Relaxed structures from a DFT study of these cases:
- a Si dangling bond (backed by two Si and one Ge) with added OH near the interface of HfO2/SiO2 on Si0.75Ge0.25(001) strained to Si
- a Si dangling bond (backed by two Si and one Ge) near the interface of HfO2/SiO2 on Si0.75Ge0.25(001) strained to Si

They can include metastable forms and reference structures, such as a clean host or a free molecule. Learned potentials proposed many of the starting structures, and made any amorphous part.

A periodic cell (Ge22H4Hf33O131Si100), relaxed in r2SCAN:
290
Lattice="10.8885 0 0 0 10.8885 0 1.0626 -0.3853 38.1647" pbc="T T T"
O 2.845 2.769 0.08
O 8.313 8.14 0.129
Si 4.051 3.867 0.225
Si 9.479 9.275 0.203
Si 1.596 1.753 0.33
Si 2.001 7.062 0.296
Si 4.072 9.394 0.283
Si 7.207 6.985 0.404
Si 7.505 1.807 0.489
Si 9.145 3.577 0.488
Ge 2.829 0.061 1.544
Si 0.246 8.143 1.502
Si 8.517 0.056 1.637
Si 5.679 2.779 1.61
Si 3.073 5.511 1.64
Ge 5.591 8.186 1.633
Ge 8.306 5.394 1.736
Ge 0.069 2.759 1.767
Si 4.297 1.38 2.94
Ge 1.56 4.216 2.999
Si 9.811 6.795 2.964
Si 1.522 9.526 2.972
Ge 7.022 9.619 2.972
Si 6.918 4.096 3.136
Si 4.337 6.811 3.112
Si 9.768 1.298 3.177
Si 5.616 0.047 4.377
Ge 2.935 2.741 4.36
Si 8.348 2.718 4.429
Si 0.204 5.512 4.437
Si 2.913 8.204 4.372
Ge 8.405 8.165 4.35
Si 0.26 -0.041 4.472
Si 5.652 5.477 4.516
Si 1.591 1.371 5.805
Si 6.978 1.374 5.758
Si 4.26 4.11 5.788
Si 9.737 4.1 5.782
Si 7.044 6.835 5.826
Si 1.568 6.858 5.76
Si 9.743 9.524 5.778
Si 4.288 9.553 5.77
Ge 8.359 0.008 7.14
Si 2.969 0.046 7.168
Si 0.212 2.736 7.161
Ge 5.614 2.725 7.15
Ge 2.908 5.486 7.165
Si 8.412 5.477 7.174
Si 5.659 8.199 7.168
Ge 11.07 8.153 7.175
Si 9.74 1.374 8.53
Ge 7.001 4.128 8.548
Si 4.319 6.824 8.549
Ge 1.573 9.571 8.546
Si 4.295 1.374 8.589
Si 1.545 4.107 8.552
Si 9.724 6.803 8.604
Si 7.011 9.54 8.565
Si 5.692 0.031 9.937
Si 11.041 0.006 9.916
Si 2.95 2.795 9.905
Si 8.361 8.189 9.949
Ge 8.36 2.703 9.954
Si 11.096 5.45 9.953
Si 5.635 5.479 9.953
Ge 2.963 8.177 9.96
Si 1.555 1.4 11.141
Si 9.702 4.117 11.29
Si 1.562 6.806 11.332
Si 6.983 6.843 11.303
Si 4.372 9.566 11.293
Si 7.003 1.343 11.402
Si 4.311 4.117 11.36
Si 9.698 9.547 11.357
Ge 2.958 0.104 12.518
Ge 11.056 2.662 12.553
Si 2.976 5.53 12.709
Ge 8.333 5.478 12.699
Si 11.096 8.18 12.687
Si 8.338 -0.026 12.806
Si 5.66 2.732 12.764
Ge 5.673 8.204 12.77
Ge 1.568 4.066 13.895
Si 1.651 9.586 13.886
Si 4.293 1.327 14.081
Si 9.772 1.315 14.072
Si 9.748 6.843 14.085
Si 6.986 4.099 14.163
Si 4.231 6.904 14.196
Ge 7.038 9.534 14.374
Si 2.644 2.493 15.242
Si 10.923 5.205 15.242
Si 0.548 0.167 15.307
Si 8.712 2.965 15.324
Si 3.263 8.763 15.367
Si 5.061 10.438 15.446
Si 5.839 5.75 15.452
Si 8.254 7.825 15.628
O 1.571 1.366 15.75
O 9.818 4.097 15.809
O 7.058 6.748 15.893
H 0.797 5.817 16.35
O 3.058 3.304 16.585
O 8.167 2.193 16.66
O 11.184 10.236 16.713
O 2.474 8.642 16.837
O 5.12 5.391 16.874
O 5.238 0.148 16.975
O 8.891 8.07 17.13
H 5.855 10.644 17.6
Si 1.27 9.352 17.687
Si 2.587 3.373 18.129
O 6.473 3.54 18.08
Si 7.854 2.703 18.162
O 1.062 3.969 18.239
O 10.018 5.895 18.166
Si 5.309 4.642 18.284
Si 9.781 7.486 18.365
O 11.215 8.234 18.382
O 9.223 3.447 18.664
O 2.668 1.898 18.756
O 3.82 4.213 18.801
Si 10.495 4.476 18.813
O 1.947 10.252 18.849
O 7.455 1.462 19.099
O 5.936 5.579 19.452
Si 2.054 0.747 19.687
O 8.998 7.733 19.794
O 11.438 1.263 20.051
O 6.647 10.062 20.117
Si 7.521 0.534 20.408
O 10.72 4.726 20.385
O 9.112 0.24 20.614
O 2.915 0.561 21.039
Si 6.378 5.183 20.962
Si 10.378 1.021 21.22
O 7.821 4.524 21.234
Si 9.189 7.983 21.388
Hf 5.987 8.79 21.467
O 5.276 4.149 21.593
O 6.375 6.654 21.671
O 7.05 1.205 21.791
O 3.241 5.746 21.822
O 10.359 8.944 21.752
Hf 9.707 4.454 21.989
O 4.139 8.218 22.035
O 10.018 2.407 22.061
O 9.311 6.572 22.241
O 7.846 8.569 22.209
O 2.843 3.131 22.325
Si 3.88 4.355 22.349
O 1.54 7.687 22.311
O 11.035 0.271 22.5
Si 3.004 7.174 22.528
O 5.388 10.262 22.731
Hf 3.135 1.024 22.946
O 11.282 4.804 23.305
Hf 0.686 9.224 23.287
O 2.579 9.943 23.449
Hf 7.572 6.627 23.494
Hf 6.569 0.841 23.689
O 4.893 1.945 23.739
O 1.58 1.804 23.893
O 3.831 4.589 24.007
O 6.461 4.998 23.977
Hf 10.425 1.529 24.12
O 8.85 4.854 24.11
O 8.396 1.97 24.159
O 3.339 7.197 24.203
O 5.87 7.606 24.2
Hf 1.836 3.819 24.331
Hf 4.43 9.184 24.286
O 11.453 7.818 24.82
Hf 10.42 6.022 24.892
O 8.721 7.443 24.946
O 10.627 10.591 24.895
O 6.211 10.14 25.047
Hf 5.03 5.912 25.142
O 3.706 0.326 25.216
Hf 7.492 3.596 25.17
O 10.989 3.063 25.417
O 1.371 5.47 25.625
O 6.571 1.661 25.701
Hf 4.532 2.187 25.877
O 2.708 3 26.056
O 5.578 4 26.087
Hf 2.147 7.306 26.169
O 3.707 8.761 26.188
O 6.691 6.26 26.48
O 3.75 6.012 26.666
O 8.593 9.759 26.68
O 9.781 5.984 26.767
Hf 6.81 -0.255 26.913
Hf 8.289 7.575 26.941
Hf 10.512 10.408 26.949
O 1.447 0.764 27.008
O 1.272 9.108 27.027
O 7.987 3.745 27.062
Hf 3.011 10.462 27.063
O 9.915 1.441 27.189
Hf 0.93 2.704 27.315
O 4.683 0.879 27.509
O 6.484 8.805 27.713
Hf 6.501 4.904 28.049
O 1.935 6.891 28.228
O 9.965 7.935 28.177
O 7.257 1.122 28.346
O 10.381 3.902 28.358
Hf 8.868 2.483 28.534
O 2.233 3.778 28.476
O 4.896 3.657 28.611
Hf 3.371 5.459 28.651
O 8.014 6.161 28.705
Hf 9.947 5.843 28.908
O 5.216 6.377 29.004
O 2.763 9.708 29.024
O 10.611 10.322 29.032
Hf 0.825 8.5 29.136
Hf 5.589 1.869 29.361
O 0.915 1.856 29.504
Hf 5.757 8.317 29.545
O 7.291 3.458 29.559
O 5.402 10.473 29.816
O 3.72 1.495 30.051
O 11.059 6.925 30.271
O 9.268 1.868 30.429
Hf 2.348 2.957 30.357
O 2.896 5.101 30.537
O 7.374 8.193 30.523
Hf 10.891 0.478 30.742
Hf 3.598 10.35 30.677
O 9.529 4.655 30.891
O 4.394 8.458 31.044
O 0.911 9.349 31.044
O 5.842 2.493 31.393
Hf 7.92 3.232 31.55
O 1.938 0.845 31.757
O 1.045 3.676 31.809
Si 10.566 4.492 32.11
Si 7.701 8.393 32.093
O 3.493 3.368 32.227
O 7.064 4.918 32.225
Hf 11.154 7.857 32.299
O 9.872 0.082 32.433
O 2.383 7.2 32.416
O 9.162 7.831 32.359
O 7.452 9.941 32.465
Hf 2.503 5.172 32.615
Si 4.824 2.589 32.669
O 7.796 1.694 32.784
O 11.224 5.801 32.778
O 6.489 7.579 32.908
O 3.202 9.825 32.855
O 4.253 1.105 33.038
Si 8.398 0.234 33.077
Si 2.74 0.464 33.146
O 4.714 5.931 33.093
Hf 4.044 7.939 33.116
O 9.743 3.575 33.208
Si 6.364 5.926 33.241
O 5.433 3.309 34.001
O 11.188 8.711 34.089
O 1.916 0.77 34.463
O 2.428 5.178 34.577
O 8.252 0.051 34.7
O 7.175 5.827 34.655
Si 9.967 3.423 34.871
O 3.405 7.591 34.972
O 11.495 2.874 35.206
O 8.776 2.494 35.41
O 9.627 4.902 35.412
O 9.249 7.458 35.394
O 3.477 2.534 35.478
Si 5.105 2.788 35.529
Si 10.748 8.126 35.52
Si 1.945 1.954 35.583
Si 8.479 6.049 35.612
Si 2.429 6.429 35.599
Si 7.794 1.226 35.711
O 6.182 1.553 35.663
O 11.809 6.96 35.879
O 5.441 3.783 36.78
O 10.81 9.201 36.769
O 1.851 1.266 37.047
O 2.839 5.858 37.068
O 7.867 5.974 37.114
O 8.118 0.763 37.215
H 5.788 9.582 37.241
H 10.706 3.628 37.335
O 4.021 7.91 37.97

A periodic cell (Ge22H4Hf33O131Si100), relaxed in r2SCAN:
290
Lattice="10.8885 0 0 0 10.8885 0 1.0626 -0.3853 38.1647" pbc="T T T"
O 2.839 2.77 0.082
O 8.306 8.141 0.129
Si 4.046 3.866 0.225
Si 9.473 9.274 0.202
Si 1.591 1.753 0.33
Si 1.995 7.061 0.296
Si 4.065 9.394 0.282
Si 7.202 6.985 0.403
Si 7.5 1.806 0.489
Si 9.139 3.576 0.488
Ge 2.822 0.061 1.544
Si 0.24 8.141 1.501
Si 8.511 0.055 1.637
Si 5.673 2.777 1.61
Si 3.067 5.51 1.641
Ge 5.584 8.185 1.631
Ge 8.299 5.394 1.735
Ge 0.063 2.758 1.766
Si 4.289 1.38 2.94
Ge 1.552 4.215 2.998
Si 9.803 6.794 2.964
Si 1.514 9.526 2.972
Ge 7.015 9.619 2.971
Si 6.91 4.096 3.136
Si 4.33 6.811 3.112
Si 9.761 1.298 3.177
Ge 8.396 8.164 4.349
Si 5.608 0.047 4.375
Ge 2.926 2.74 4.359
Si 8.34 2.718 4.429
Si 0.196 5.512 4.436
Si 2.905 8.204 4.371
Si 0.252 -0.042 4.471
Si 5.644 5.477 4.515
Si 1.582 1.372 5.804
Si 6.969 1.374 5.757
Si 4.251 4.11 5.787
Si 9.727 4.101 5.781
Si 7.035 6.835 5.825
Si 1.559 6.858 5.759
Si 9.734 9.524 5.777
Si 4.278 9.553 5.769
Ge 8.348 0.007 7.139
Ge 5.605 2.724 7.149
Si 2.959 0.046 7.168
Si 0.202 2.736 7.16
Ge 2.898 5.485 7.164
Si 8.402 5.477 7.173
Si 5.649 8.2 7.166
Ge 11.06 8.152 7.174
Si 9.728 1.375 8.528
Ge 6.991 4.128 8.547
Si 4.308 6.825 8.546
Ge 1.561 9.572 8.545
Si 4.285 1.375 8.588
Si 1.534 4.108 8.551
Si 9.714 6.803 8.604
Si 6.999 9.54 8.564
Si 5.681 0.032 9.937
Si 11.026 0.006 9.914
Si 2.94 2.796 9.903
Si 8.349 8.188 9.948
Ge 8.349 2.703 9.953
Si 11.085 5.449 9.952
Si 5.624 5.48 9.951
Ge 2.952 8.177 9.958
Si 1.542 1.399 11.136
Si 9.69 4.117 11.29
Si 1.55 6.808 11.33
Si 6.973 6.842 11.304
Si 4.362 9.565 11.291
Si 6.993 1.345 11.402
Si 4.3 4.119 11.356
Si 9.682 9.548 11.356
Ge 2.941 0.101 12.512
Ge 11.044 2.661 12.55
Si 2.966 5.532 12.705
Ge 8.32 5.476 12.703
Si 11.079 8.179 12.682
Si 8.323 -0.025 12.81
Si 5.65 2.737 12.76
Ge 5.666 8.206 12.768
Ge 1.55 4.074 13.89
Si 1.629 9.586 13.88
Si 4.279 1.331 14.066
Si 9.761 1.318 14.072
Si 9.73 6.85 14.085
Si 6.973 4.098 14.171
Si 4.221 6.906 14.191
Ge 7.02 9.538 14.382
Si 2.631 2.499 15.224
Si 10.907 5.213 15.239
Si 0.536 0.17 15.307
Si 8.704 2.963 15.33
Si 3.243 8.762 15.353
Si 5.035 10.432 15.432
Si 5.826 5.755 15.455
Si 8.241 7.83 15.638
O 1.57 1.365 15.747
O 9.807 4.101 15.808
O 7.051 6.746 15.894
H 0.792 5.817 16.345
O 3.073 3.286 16.578
O 8.18 2.182 16.668
O 11.179 10.244 16.718
O 2.465 8.649 16.831
O 5.103 5.406 16.877
O 5.35 -0.015 16.993
O 8.896 8.054 17.133
H 4.69 0.496 17.472
Si 1.265 9.355 17.687
O 6.47 3.54 18.037
Si 2.599 3.359 18.121
Si 7.855 2.705 18.164
O 1.071 3.94 18.242
O 10.045 5.893 18.171
Si 5.313 4.643 18.277
Si 9.786 7.481 18.37
O 11.214 8.241 18.389
O 2.714 1.865 18.725
O 9.224 3.455 18.659
O 3.828 4.198 18.798
Si 10.506 4.468 18.815
O 1.954 10.254 18.846
O 7.442 1.509 19.143
O 5.949 5.562 19.451
Si 2.071 0.746 19.69
O 9.004 7.719 19.801
O 0.579 1.292 20.054
O 6.677 10.064 20.152
Si 7.542 0.539 20.416
O 10.735 4.712 20.386
O 9.142 0.255 20.586
O 2.938 0.561 21.034
Si 6.388 5.177 20.965
Si 10.398 1.03 21.214
O 7.833 4.521 21.238
Si 9.197 7.978 21.393
Hf 6.002 8.79 21.472
O 5.285 4.144 21.594
O 6.384 6.649 21.669
O 7.094 1.195 21.816
O 3.253 5.745 21.823
O 10.364 8.945 21.75
Hf 9.718 4.453 21.992
O 4.149 8.219 22.043
O 10.031 2.407 22.065
O 9.326 6.568 22.247
O 7.857 8.557 22.221
O 2.853 3.127 22.323
O 1.55 7.685 22.308
Si 3.889 4.352 22.35
O 11.054 0.272 22.491
Si 3.014 7.172 22.529
O 5.393 10.266 22.737
Hf 3.15 1.021 22.95
O 11.293 4.802 23.307
Hf 0.694 9.222 23.284
O 2.586 9.942 23.448
Hf 7.58 6.623 23.495
Hf 6.58 0.835 23.699
O 4.904 1.945 23.742
O 1.593 1.801 23.896
O 3.839 4.586 24.009
O 6.469 4.994 23.978
Hf 10.436 1.527 24.117
O 8.859 4.85 24.112
O 8.411 1.969 24.172
O 3.345 7.193 24.205
O 5.879 7.601 24.201
Hf 1.846 3.816 24.334
Hf 4.439 9.179 24.285
O 11.462 7.815 24.818
Hf 10.428 6.02 24.893
O 8.728 7.439 24.948
O 10.634 10.588 24.89
Hf 5.038 5.909 25.143
O 6.219 10.132 25.053
O 3.715 0.324 25.215
Hf 7.503 3.593 25.173
O 10.999 3.059 25.417
O 1.378 5.467 25.627
O 6.58 1.657 25.707
Hf 4.541 2.185 25.881
O 2.716 2.998 26.06
O 5.586 3.997 26.089
Hf 2.155 7.303 26.169
O 3.713 8.759 26.187
O 6.698 6.257 26.482
O 3.758 6.01 26.667
O 8.601 9.755 26.681
O 9.788 5.981 26.768
Hf 6.817 -0.26 26.918
Hf 8.296 7.572 26.943
Hf 10.52 10.406 26.947
O 1.453 0.761 27.005
O 1.278 9.105 27.026
O 7.994 3.743 27.065
Hf 3.018 10.46 27.062
O 9.922 1.438 27.191
Hf 0.937 2.7 27.316
O 4.688 0.875 27.511
O 6.492 8.801 27.716
Hf 6.507 4.901 28.05
O 1.942 6.889 28.229
O 9.97 7.93 28.179
O 7.264 1.118 28.351
O 10.387 3.898 28.36
Hf 8.874 2.48 28.536
O 2.238 3.776 28.478
O 4.902 3.653 28.611
Hf 3.376 5.457 28.651
O 8.02 6.157 28.706
Hf 9.953 5.84 28.91
O 5.221 6.373 29.006
O 2.768 9.707 29.024
O 10.617 10.319 29.031
Hf 0.83 8.497 29.135
Hf 5.595 1.865 29.362
O 0.921 1.852 29.504
Hf 5.761 8.313 29.547
O 7.296 3.454 29.561
O 5.406 10.47 29.818
O 3.725 1.493 30.053
O 11.065 6.922 30.272
O 9.274 1.866 30.431
Hf 2.352 2.954 30.358
O 2.9 5.098 30.538
O 7.377 8.19 30.524
Hf 10.895 0.475 30.742
Hf 3.602 10.348 30.677
O 9.532 4.653 30.892
O 4.397 8.455 31.046
O 0.915 9.347 31.044
O 5.846 2.491 31.395
Hf 7.924 3.229 31.552
O 1.942 0.843 31.757
O 1.048 3.673 31.809
Si 10.569 4.49 32.111
Si 7.704 8.389 32.094
O 3.495 3.365 32.228
O 7.066 4.915 32.225
Hf 11.157 7.854 32.299
O 9.875 0.078 32.433
O 2.385 7.198 32.416
O 9.165 7.827 32.36
O 7.456 9.937 32.466
Hf 2.506 5.169 32.615
Si 4.826 2.587 32.67
O 7.8 1.691 32.784
O 11.227 5.799 32.779
O 6.492 7.576 32.909
O 3.206 9.823 32.856
O 4.256 1.103 33.041
Si 8.402 0.231 33.077
Si 2.743 0.462 33.146
O 4.715 5.928 33.093
Hf 4.046 7.937 33.117
O 9.745 3.573 33.209
Si 6.365 5.923 33.241
O 5.434 3.308 34.002
O 11.189 8.709 34.089
O 1.917 0.768 34.463
O 2.43 5.175 34.577
O 8.254 0.049 34.701
O 7.176 5.824 34.655
Si 9.967 3.421 34.871
O 3.407 7.589 34.973
O 11.496 2.873 35.206
O 8.776 2.492 35.41
O 9.628 4.9 35.413
O 9.249 7.456 35.394
O 3.477 2.532 35.479
Si 5.104 2.785 35.53
Si 10.748 8.124 35.519
Si 1.945 1.951 35.582
Si 8.479 6.047 35.611
Si 2.429 6.427 35.599
Si 7.794 1.224 35.709
O 6.182 1.551 35.662
O 11.81 6.959 35.878
O 5.439 3.78 36.781
O 10.808 9.199 36.769
O 1.849 1.264 37.046
O 2.837 5.855 37.069
O 7.865 5.972 37.113
O 8.116 0.761 37.214
H 5.78 9.582 37.241
H 10.7 3.626 37.335
O 4.013 7.911 37.971

A periodic cell (Ge22H4Hf33O131Si100), relaxed in r2SCAN:
290
Lattice="10.8885 0 0 0 10.8885 0 1.0626 -0.3853 38.1647" pbc="T T T"
O 2.847 2.774 0.073
O 8.315 8.145 0.121
Si 4.053 3.871 0.217
Si 9.481 9.28 0.195
Si 1.598 1.758 0.321
Si 2.003 7.067 0.287
Si 4.074 9.399 0.275
Si 7.209 6.99 0.395
Si 7.507 1.811 0.481
Si 9.147 3.581 0.48
Ge 2.831 0.066 1.537
Si 0.248 8.147 1.493
Si 8.519 0.06 1.629
Si 5.681 2.783 1.602
Si 3.074 5.515 1.632
Ge 5.592 8.19 1.625
Ge 8.307 5.399 1.728
Ge 0.071 2.763 1.759
Si 4.298 1.384 2.933
Ge 1.562 4.22 2.991
Si 9.812 6.799 2.956
Si 1.524 9.53 2.965
Ge 7.024 9.623 2.964
Si 6.919 4.1 3.128
Si 4.339 6.815 3.104
Si 9.77 1.302 3.169
Ge 8.406 8.169 4.343
Si 5.618 0.051 4.369
Ge 2.936 2.745 4.352
Si 8.349 2.722 4.422
Si 0.206 5.516 4.429
Si 2.915 8.208 4.364
Si 0.261 -0.037 4.464
Si 5.654 5.481 4.508
Si 1.592 1.376 5.798
Si 6.98 1.378 5.751
Si 4.262 4.114 5.78
Si 9.738 4.104 5.774
Si 7.045 6.839 5.818
Si 1.57 6.862 5.752
Si 9.745 9.528 5.77
Si 4.289 9.557 5.763
Ge 8.361 0.012 7.133
Ge 5.615 2.728 7.142
Si 2.97 0.05 7.161
Si 0.213 2.74 7.154
Ge 2.909 5.489 7.158
Si 8.412 5.481 7.166
Si 5.66 8.203 7.16
Ge 11.072 8.156 7.167
Si 9.742 1.378 8.524
Si 1.546 4.111 8.545
Ge 7.002 4.13 8.539
Si 4.32 6.829 8.542
Ge 1.573 9.575 8.539
Si 4.296 1.378 8.582
Si 9.725 6.806 8.596
Si 7.012 9.544 8.557
Si 5.693 0.035 9.93
Si 11.044 0.01 9.911
Ge 8.361 2.706 9.946
Si 2.95 2.799 9.899
Si 5.635 5.48 9.945
Si 11.098 5.453 9.946
Si 8.362 8.193 9.941
Ge 2.964 8.182 9.954
Si 1.559 1.402 11.139
Si 9.704 4.12 11.283
Si 1.563 6.811 11.325
Si 6.985 6.844 11.292
Si 4.374 9.57 11.286
Si 9.699 9.55 11.35
Si 7.003 1.348 11.394
Si 4.311 4.12 11.353
Ge 2.966 0.11 12.519
Ge 11.056 2.665 12.547
Si 2.975 5.534 12.702
Ge 8.336 5.483 12.69
Si 11.096 8.183 12.68
Si 8.338 -0.023 12.797
Si 5.658 2.735 12.757
Ge 5.676 8.204 12.757
Ge 1.567 4.07 13.889
Si 1.647 9.593 13.877
Si 4.305 1.33 14.089
Si 9.77 1.318 14.067
Si 9.749 6.847 14.08
Si 6.984 4.107 14.15
Si 4.232 6.91 14.187
Ge 7.039 9.534 14.361
Si 2.646 2.498 15.234
Si 10.919 5.207 15.237
Si 0.547 0.174 15.302
Si 8.706 2.971 15.313
Si 5.839 5.756 15.444
Si 3.253 8.763 15.359
Si 5.059 10.412 15.445
Si 8.254 7.83 15.623
O 1.572 1.373 15.744
O 9.813 4.098 15.805
O 7.063 6.748 15.884
H 0.794 5.817 16.346
O 3.064 3.309 16.578
O 8.148 2.202 16.651
O 11.182 10.242 16.707
O 2.466 8.642 16.828
O 5.121 5.397 16.865
O 5.212 -0.126 17.049
O 8.895 8.071 17.122
H 5.987 0.332 17.388
Si 1.268 9.357 17.682
Si 2.592 3.378 18.122
O 6.469 3.546 18.077
Si 7.857 2.717 18.159
O 1.064 3.969 18.232
O 10.019 5.897 18.161
Si 5.308 4.657 18.279
Si 9.781 7.49 18.36
O 11.214 8.239 18.379
O 2.685 1.901 18.743
O 9.227 3.448 18.66
O 3.82 4.224 18.795
Si 10.501 4.482 18.808
O 1.942 10.26 18.843
O 7.435 1.457 19.068
O 5.941 5.589 19.445
Si 2.066 0.754 19.678
O 8.998 7.734 19.789
O 0.568 1.287 20.047
O 6.674 10.065 20.127
Si 7.528 0.545 20.396
O 10.725 4.731 20.379
O 9.125 0.275 20.585
O 2.927 0.567 21.029
Si 6.383 5.19 20.955
Si 10.39 1.041 21.209
O 7.828 4.531 21.222
Si 9.19 7.991 21.382
Hf 5.994 8.795 21.453
O 5.28 4.156 21.583
O 6.38 6.66 21.665
O 10.358 8.957 21.74
O 7.061 1.225 21.776
O 3.247 5.756 21.812
Hf 9.711 4.466 21.985
O 4.144 8.229 22.038
O 10.028 2.421 22.056
O 9.317 6.581 22.236
O 7.849 8.572 22.207
O 2.846 3.14 22.314
Si 3.884 4.363 22.339
O 1.544 7.696 22.3
O 11.038 0.282 22.488
Si 3.007 7.183 22.521
O 5.397 10.272 22.718
Hf 3.14 1.033 22.936
O 11.288 4.817 23.297
Hf 0.689 9.233 23.275
O 2.58 9.953 23.439
Hf 7.576 6.638 23.489
Hf 6.575 0.851 23.673
O 4.898 1.954 23.726
O 1.584 1.814 23.883
O 3.836 4.597 23.998
O 6.465 5.006 23.968
Hf 10.43 1.538 24.111
O 8.402 1.979 24.148
O 8.855 4.863 24.102
O 3.34 7.203 24.196
O 5.875 7.613 24.197
Hf 1.841 3.828 24.323
Hf 4.436 9.191 24.27
O 11.458 7.826 24.81
Hf 10.425 6.031 24.885
O 8.727 7.452 24.94
O 10.632 10.598 24.884
O 6.216 10.15 25.034
Hf 5.034 5.919 25.134
O 3.71 0.336 25.204
Hf 7.497 3.604 25.161
O 10.994 3.073 25.408
O 1.375 5.478 25.618
O 6.575 1.67 25.687
Hf 4.537 2.194 25.866
O 2.712 3.008 26.047
O 5.582 4.008 26.079
Hf 2.152 7.315 26.159
O 3.711 8.771 26.174
O 6.697 6.267 26.472
O 3.755 6.021 26.657
O 8.598 9.766 26.67
O 9.785 5.992 26.759
Hf 6.814 -0.248 26.9
Hf 8.293 7.583 26.935
Hf 10.517 10.415 26.939
O 1.451 0.772 26.997
O 1.277 9.116 27.017
O 7.991 3.752 27.053
Hf 3.016 10.471 27.051
O 9.919 1.449 27.178
Hf 0.935 2.712 27.305
O 4.687 0.887 27.497
O 6.488 8.814 27.703
Hf 6.506 4.912 28.041
O 1.941 6.9 28.22
O 9.969 7.942 28.169
O 7.261 1.129 28.334
O 10.385 3.909 28.349
Hf 8.872 2.49 28.524
O 2.237 3.787 28.467
O 4.901 3.666 28.604
Hf 3.375 5.468 28.642
O 8.019 6.168 28.698
Hf 9.951 5.85 28.9
O 5.22 6.386 28.995
O 2.767 9.717 29.013
O 10.616 10.33 29.022
Hf 0.83 8.507 29.126
Hf 5.594 1.876 29.351
O 0.92 1.864 29.494
O 7.295 3.464 29.55
Hf 5.761 8.326 29.535
O 5.405 10.482 29.807
O 3.724 1.503 30.041
Hf 2.352 2.965 30.347
O 11.064 6.933 30.262
O 9.272 1.875 30.419
O 2.899 5.109 30.528
O 7.378 8.202 30.513
Hf 10.895 0.486 30.732
Hf 3.602 10.358 30.667
O 9.533 4.661 30.883
O 4.398 8.466 31.035
O 0.915 9.357 31.034
O 5.847 2.499 31.384
Hf 7.924 3.238 31.541
O 1.943 0.852 31.748
O 1.05 3.683 31.8
Si 10.571 4.499 32.102
Si 7.705 8.4 32.083
O 3.498 3.376 32.217
O 7.068 4.924 32.216
O 9.166 7.838 32.348
Hf 11.159 7.864 32.289
O 9.876 0.088 32.423
O 2.387 7.207 32.407
O 7.457 9.948 32.456
Hf 2.508 5.179 32.606
Si 4.828 2.596 32.66
O 7.801 1.701 32.775
O 11.228 5.808 32.769
O 3.206 9.832 32.846
O 6.494 7.586 32.898
O 4.257 1.112 33.029
Si 8.403 0.241 33.068
Si 2.743 0.471 33.136
O 4.718 5.938 33.084
Hf 4.048 7.946 33.106
O 9.748 3.581 33.2
Si 6.368 5.933 33.231
O 5.436 3.315 33.993
O 11.191 8.717 34.08
O 1.919 0.777 34.454
O 2.433 5.184 34.568
O 7.179 5.834 34.645
O 8.257 0.057 34.691
Si 9.971 3.429 34.863
O 3.41 7.598 34.963
O 11.499 2.881 35.198
O 8.78 2.5 35.402
O 9.631 4.909 35.404
O 9.253 7.464 35.385
O 3.481 2.539 35.47
Si 5.108 2.793 35.52
Si 10.752 8.132 35.511
Si 1.949 1.959 35.574
Si 8.482 6.055 35.603
Si 2.433 6.436 35.589
Si 7.798 1.232 35.701
O 6.186 1.558 35.653
O 11.814 6.967 35.869
O 5.444 3.787 36.773
O 10.813 9.206 36.761
O 1.854 1.271 37.038
O 2.842 5.863 37.059
O 7.87 5.98 37.105
O 8.121 0.768 37.206
H 5.79 9.587 37.234
H 10.708 3.632 37.327
O 4.022 7.916 37.962
